Relaxed crystal structures

ScTiNbO6 (P42nm), relaxed in r2SCAN:
{"group": "P4_2nm", "cell": {"a": 4.709, "c": 9.208}, "sites": [["Ti", "2a", 0, 0, 0.006], ["Sc", "2a", 0, 0, 0.3377], ["Nb", "2a", 0, 0, 0.6717], ["O", "4c", 0.2978, 0.2978, 0.0167], ["O", "4c", 0.3132, 0.3132, 0.3424], ["O", "4c", 0.3005, 0.3005, 0.6632]]}

ScTiTaO6 (P42nm), relaxed in r2SCAN:
{"group": "P4_2nm", "cell": {"a": 4.706, "c": 9.213}, "sites": [["Ti", "2a", 0, 0, 0.006], ["Sc", "2a", 0, 0, 0.3376], ["Ta", "2a", 0, 0, 0.6717], ["O", "4c", 0.2976, 0.2976, 0.0161], ["O", "4c", 0.3131, 0.3131, 0.3413], ["O", "4c", 0.3001, 0.3001, 0.6627]]}

ScTiNbO6 (P42), relaxed in r2SCAN:
{"group": "P4_2", "cell": {"a": 6.679, "c": 9.221}, "sites": [["Sc", "4d", 0.2436, 0.2471, 0], ["Ti", "4d", 0.2315, 0.2339, 0.3316], ["Nb", "4d", 0.2647, 0.7308, 0.1661], ["O", "4d", 0.0486, 0.2511, 0.8202], ["O", "4d", 0.0498, 0.2508, 0.1769], ["O", "4d", 0.0637, 0.2452, 0.4952], ["O", "4d", 0.2511, 0.5523, 0.6726], ["O", "4d", 0.2476, 0.5621, 0.9975], ["O", "4d", 0.2512, 0.5491, 0.3242]]}

ScTiTaO6 (Cmmm), relaxed in r2SCAN:
{"group": "Cmmm", "cell": {"a": 6.679, "b": 6.631, "c": 9.227}, "sites": [["Sc", "2a", 0, 0, 0], ["Sc", "2c", 0.5, 0, 0.5], ["Ti", "4k", 0, 0, 0.3383], ["Ta", "4l", 0, 0.5, 0.1718], ["O", "4g", 0.3122, 0, 0], ["O", "8o", 0.298, 0, 0.3245], ["O", "4j", 0, 0.1853, 0.5], ["O", "8n", 0, 0.2002, 0.1772]]}

ScTiTaO6 (C2/m), relaxed in r2SCAN:
{"group": "C2/m", "cell": {"a": 6.642, "b": 6.676, "c": 9.23, "beta": 90.01}, "sites": [["Sc", "2a", 0, 0, 0], ["Sc", "2d", 0, 0.5, 0.5], ["Ti", "4i", 0.0133, 0, 0.662], ["Ta", "4i", 0.4923, 0, 0.1718], ["O", "4g", 0, 0.3123, 0], ["O", "4i", 0.1855, 0, 0.501], ["O", "4i", 0.1997, 0, 0.1763], ["O", "4i", 0.2005, 0, 0.8224], ["O", "8j", 0.0006, 0.2981, 0.6756]]}

Sc3Ti4Ta3O20 (Cmmm), relaxed in r2SCAN:
{"group": "Cmmm", "cell": {"a": 6.617, "b": 6.657, "c": 15.312}, "sites": [["Sc", "2a", 0, 0, 0], ["Sc", "4l", 0, 0.5, 0.298], ["Ti", "4k", 0, 0, 0.4003], ["Ti", "4l", 0, 0.5, 0.0967], ["Ta", "2c", 0.5, 0, 0.5], ["Ta", "4k", 0, 0, 0.1997], ["O", "4g", 0.3143, 0, 0], ["O", "4j", 0, 0.1955, 0.5], ["O", "8n", 0, 0.1865, 0.3031], ["O", "8n", 0, 0.2023, 0.1063], ["O", "8o", 0.2979, 0, 0.4056], ["O", "8o", 0.2995, 0, 0.1941]]}

ScTiTaO6 (C2/m), relaxed in PBEsol:
{"group": "C2/m", "cell": {"a": 6.626, "b": 6.668, "c": 9.192, "beta": 90}, "sites": [["Sc", "2a", 0, 0, 0], ["Sc", "2d", 0, 0.5, 0.5], ["Ti", "4i", 0.0113, 0, 0.6617], ["Ta", "4i", 0.4935, 0, 0.1718], ["O", "4g", 0, 0.3115, 0], ["O", "4i", 0.1859, 0, 0.5005], ["O", "4i", 0.199, 0, 0.1766], ["O", "4i", 0.2001, 0, 0.8225], ["O", "8j", 0.0005, 0.298, 0.6751]]}

ScTiTaO6 (Pc), relaxed in r2SCAN:
{"group": "Pc", "cell": {"a": 14.188, "b": 5.627, "c": 5.043, "beta": 91.07}, "sites": [["Ta", "2a", 0.003, 0.1822, 0.25], ["Sc", "2a", 0.175, 0.6841, 0.243], ["Ta", "2a", 0.3458, 0.1831, 0.2388], ["Sc", "2a", 0.5187, 0.6822, 0.2368], ["Ti", "2a", 0.6755, 0.1684, 0.2219], ["Ti", "2a", 0.8331, 0.6663, 0.2323], ["O", "2a", 0.0766, 0.8999, 0.4365], ["O", "2a", 0.0927, 0.3887, 0.3993], ["O", "2a", 0.2539, 0.3887, 0.0842], ["O", "2a", 0.2695, 0.8967, 0.051], ["O", "2a", 0.4183, 0.8941, 0.4208], ["O", "2a", 0.435, 0.3879, 0.3965], ["O", "2a", 0.5955, 0.3842, 0.0834], ["O", "2a", 0.6103, 0.9019, 0.0352], ["O", "2a", 0.7567, 0.8713, 0.3942], ["O", "2a", 0.7703, 0.3791, 0.3991], ["O", "2a", 0.9162, 0.3814, 0.0638], ["O", "2a", 0.9292, 0.877, 0.0772]]}

ScTiTaO6 (P21/c), relaxed in r2SCAN:
{"group": "P2_1/n", "cell": {"a": 5.639, "b": 5.049, "c": 14.171, "beta": 89.84}, "sites": [["Sc", "4e", 0.1815, 0.2482, 0.0015], ["Ti", "4e", 0.3141, 0.7712, 0.1647], ["Ta", "4e", 0.6649, 0.2654, 0.1648], ["O", "4e", 0.3933, 0.4519, 0.0971], ["O", "4e", 0.5956, 0.9469, 0.0943], ["O", "4e", 0.1095, 0.9102, 0.0814], ["O", "4e", 0.8825, 0.4099, 0.0787], ["O", "4e", 0.1258, 0.5987, 0.2575], ["O", "4e", 0.8729, 0.0977, 0.2562]]}
